Relaxed structures: Cu6MnWSe8

One point defect at a time was put into Cu6MnWSe8: Se-on-Cu antisite (site 2 of 3); Se vacancy (next to 3 Cu and 1 Mn); Se interstitial. The perfect cell has 32 atoms. Its lattice was held, and the atoms relaxed.

A neutral Se-on-Cu antisite (site 2 of 3) in Cu6MnWSe8 (P-4m2), 32-atom cell, spin-polarized, relaxed in r2SCAN:
32
Lattice="7.8946 0 5.5961 -7.8946 0 5.5961 0 -7.8946 5.5961" pbc="T T T"
Se -0.02 -1.977 1.42
W -0.036 -0.013 2.796
Se -1.53 -3.969 4.237
Se -2.001 0 4.169
Se -3.598 -4.185 5.582
Se -0.03 -5.969 6.994
Se -0.028 -1.914 6.989
Se 3.924 -5.884 7.079
Se 3.935 -2.079 7.075
Se -3.965 -1.575 7.07
Mn -3.915 -3.841 8.148
Cu -2.03 -5.919 8.365
Cu 1.915 -5.901 8.401
Cu 5.912 -5.87 8.399
Cu -5.915 -1.952 8.38
Cu 1.937 -1.989 8.395
Cu 5.892 -2.026 8.431
Cu -1.997 -1.926 8.385
Mn 3.835 -3.981 8.666
Se -5.831 -3.945 9.713
Se -2.008 -3.937 9.712
Se 1.585 -3.937 9.715
Se 1.905 -7.878 9.786
Cu -0.054 -7.855 11.181
Cu -3.915 -3.985 11.189
Cu 0.024 -0.02 11.181
Se 3.959 -6.3 12.513
Se -0.012 -5.902 12.588
Cu 2.01 -5.887 13.92
W 0.006 -7.862 13.97
Se 1.975 -7.872 15.337
Se -1.928 -7.865 15.376

A neutral Se-on-Cu antisite (site 2 of 3) in Cu6MnWSe8 (P-4m2), 32-atom cell, spin-polarized, relaxed in PBEsol:
32
Lattice="7.7884 0 5.5233 -7.7884 0 5.5233 0 -7.7884 5.5233" pbc="T T T"
Cu -1.966 -2.029 2.843
W -0.032 -0.014 2.756
Se 1.92 -0.003 4.145
Se -1.461 -3.901 4.242
Se -3.64 -4.039 5.496
Se -0.018 -5.856 6.884
Se 7.756 -1.98 6.904
Se -0.01 -1.92 6.883
Se -3.902 -1.571 6.919
Se 3.885 -5.783 7.003
Se 3.894 -2.045 7.002
Mn -3.862 -3.832 7.991
Cu -2.012 -5.846 8.222
Cu -5.829 -1.935 8.235
Cu 1.903 -5.826 8.306
Cu 5.835 -5.754 8.346
Cu 1.919 -1.959 8.308
Cu -1.974 -1.911 8.251
Mn 3.792 -3.917 8.562
Se -5.825 -7.759 9.644
Se -5.739 -3.895 9.561
Se -1.999 -3.889 9.562
Se 1.572 -3.89 9.626
Se -1.995 -7.783 9.655
Se 5.838 -7.769 9.667
Cu -0.044 -7.749 11.036
Cu -3.868 -3.915 11.043
Cu 0.006 -0.022 11.036
Se 3.894 -6.248 12.344
Se -0.026 -5.793 12.415
Cu 1.99 -5.821 13.715
W -0.004 -7.756 13.795

A neutral Se vacancy (next to 3 Cu and 1 Mn) in Cu6MnWSe8 (P-4m2), 32-atom cell, spin-polarized, relaxed in r2SCAN:
31
Lattice="7.8946 0 5.5961 -7.8946 0 5.5961 0 -7.8946 5.5961" pbc="T T T"
W -0.003 -0.065 2.765
Se 1.955 -0.053 4.145
Se 1.947 -3.882 4.235
Se -1.952 -0.043 4.178
Cu -3.947 -3.379 5.337
Cu 3.947 -3.959 5.608
Cu 0.022 -0.057 5.574
Se 0.018 -5.976 6.996
Se 0.037 -2.021 6.977
Se 3.947 -1.963 6.966
Se -3.947 -1.764 6.976
Cu -5.943 -1.998 8.32
Cu -1.951 -1.998 8.32
Cu 2.012 -5.975 8.364
Mn 3.947 -3.998 8.364
Mn -3.947 -3.81 8.393
Cu 1.99 -2.055 8.399
Cu 5.904 -2.055 8.399
W 0.003 -0.065 8.362
Cu -6.333 -5.84 8.747
Cu -1.561 -5.84 8.747
Se -1.955 -0.053 9.741
Se 1.967 -4.025 9.83
Se 5.928 -4.025 9.83
Se -1.947 -3.882 9.831
Se 1.952 -0.043 9.775
Cu -0.022 -0.057 11.171
Se -3.947 -5.965 12.541
Se -0.018 -5.976 12.592
Se -0.037 -2.021 12.573
Cu -2.012 -5.975 13.96

A neutral Se vacancy (next to 3 Cu and 1 Mn) in Cu6MnWSe8 (P-4m2), 32-atom cell, spin-polarized, relaxed in PBEsol:
31
Lattice="7.7884 0 5.5233 -7.7884 0 5.5233 0 -7.7884 5.5233" pbc="T T T"
W -0.015 -0.065 2.722
Se 1.946 -0.053 4.101
Se -1.966 -0.043 4.139
Se 1.907 -3.82 4.201
Cu -3.894 -3.336 5.288
Cu 0.013 -0.052 5.495
Se 0.002 -5.865 6.879
Se 0.041 -2.025 6.859
Se 3.894 -1.965 6.892
Se -3.894 -1.705 6.888
Cu -5.866 -1.979 8.206
Cu -1.922 -1.979 8.206
W 0.015 -0.065 8.245
Cu 1.97 -5.894 8.251
Mn 3.894 -3.958 8.273
Mn -3.894 -3.716 8.32
Cu 1.961 -2.038 8.299
Cu 5.828 -2.038 8.299
Cu -6.199 -5.76 8.606
Cu -1.589 -5.76 8.606
Se -1.946 -0.053 9.625
Se 1.94 -3.981 9.706
Se 5.848 -3.981 9.706
Se -1.907 -3.82 9.725
Se 1.966 -0.043 9.663
Cu -0.013 -0.052 11.018
Cu -3.894 -3.908 11.051
Se -3.894 -5.882 12.38
Se -0.002 -5.865 12.402
Se -0.041 -2.025 12.382
Cu -1.97 -5.894 13.774

A neutral Se interstitial in Cu6MnWSe8 (P-4m2), 32-atom cell, spin-polarized, relaxed in r2SCAN:
33
Lattice="7.8946 0 5.5961 -7.8946 0 5.5961 0 -7.8946 5.5961" pbc="T T T"
W -0.042 -0.072 2.719
Se 1.726 -4.011 4.091
Se 1.922 -0.125 4.088
Se -1.985 -0.05 4.116
Cu -0.017 -0.095 5.537
Cu 3.401 -3.871 5.722
Se -4.13 -1.999 6.831
Se 0.013 -6.018 6.924
Se -0.163 -1.992 7.037
Se 3.704 -1.897 7.124
Cu -2.26 -1.579 8.153
Cu -2.034 -5.958 8.275
Cu 1.995 -6.023 8.321
Cu -6.045 -2.081 8.275
Cu 5.815 -1.965 8.306
Mn 3.929 -3.954 8.368
Mn -3.994 -3.949 8.407
Cu 1.769 -2.11 8.521
Se 5.886 -7.618 9.671
Se 5.923 -3.917 9.702
Se -1.002 -4.526 9.804
Se 2.034 -4.101 9.806
Se 1.899 -0.069 9.777
Se -2.6 -2.922 10.171
Cu -0.084 -0.042 11.119
Cu 4.033 -4.013 11.167
Se 0.107 -5.99 12.495
Se -3.96 -5.886 12.498
Se -0.128 -2.012 12.499
Se 3.943 -5.975 12.564
Cu -1.9 -5.771 13.779
W -0.03 -7.881 13.951
Cu 2.01 -5.997 13.982

A neutral Se interstitial in Cu6MnWSe8 (P-4m2), 32-atom cell, spin-polarized, relaxed in PBEsol:
33
Lattice="7.7884 0 5.5233 -7.7884 0 5.5233 0 -7.7884 5.5233" pbc="T T T"
W -0.054 -0.058 2.684
Se 1.662 -3.955 4.029
Se 1.911 -0.133 4.057
Se -1.999 -0.02 4.083
Cu -3.777 -3.971 5.516
Cu -0.031 -0.107 5.466
Cu 3.342 -3.879 5.624
Se -4.087 -1.963 6.726
Se 0.011 -5.892 6.82
Se -0.165 -2.005 6.928
Se 3.647 -1.932 7.022
Cu -2.231 -1.584 8.052
Cu 1.956 -5.942 8.235
Cu -1.99 -5.811 8.209
Cu -5.978 -2.051 8.152
Cu 5.716 -1.916 8.189
Mn -3.972 -3.875 8.293
Mn 3.879 -3.91 8.263
Cu 1.745 -2.085 8.409
Se 5.78 -7.525 9.564
Se 5.848 -3.853 9.556
Se -0.859 -4.412 9.679
Se 2.041 -4.044 9.691
Se 1.906 -0.07 9.667
Se -2.589 -2.91 10.024
Cu -0.082 -0.027 10.974
Se 0.107 -5.887 12.297
Se -0.149 -2 12.307
Se 3.909 -5.901 12.412
Se -3.91 -5.817 12.366
Cu -1.863 -5.7 13.601
W -0.028 -7.78 13.766
Cu 1.985 -5.914 13.791
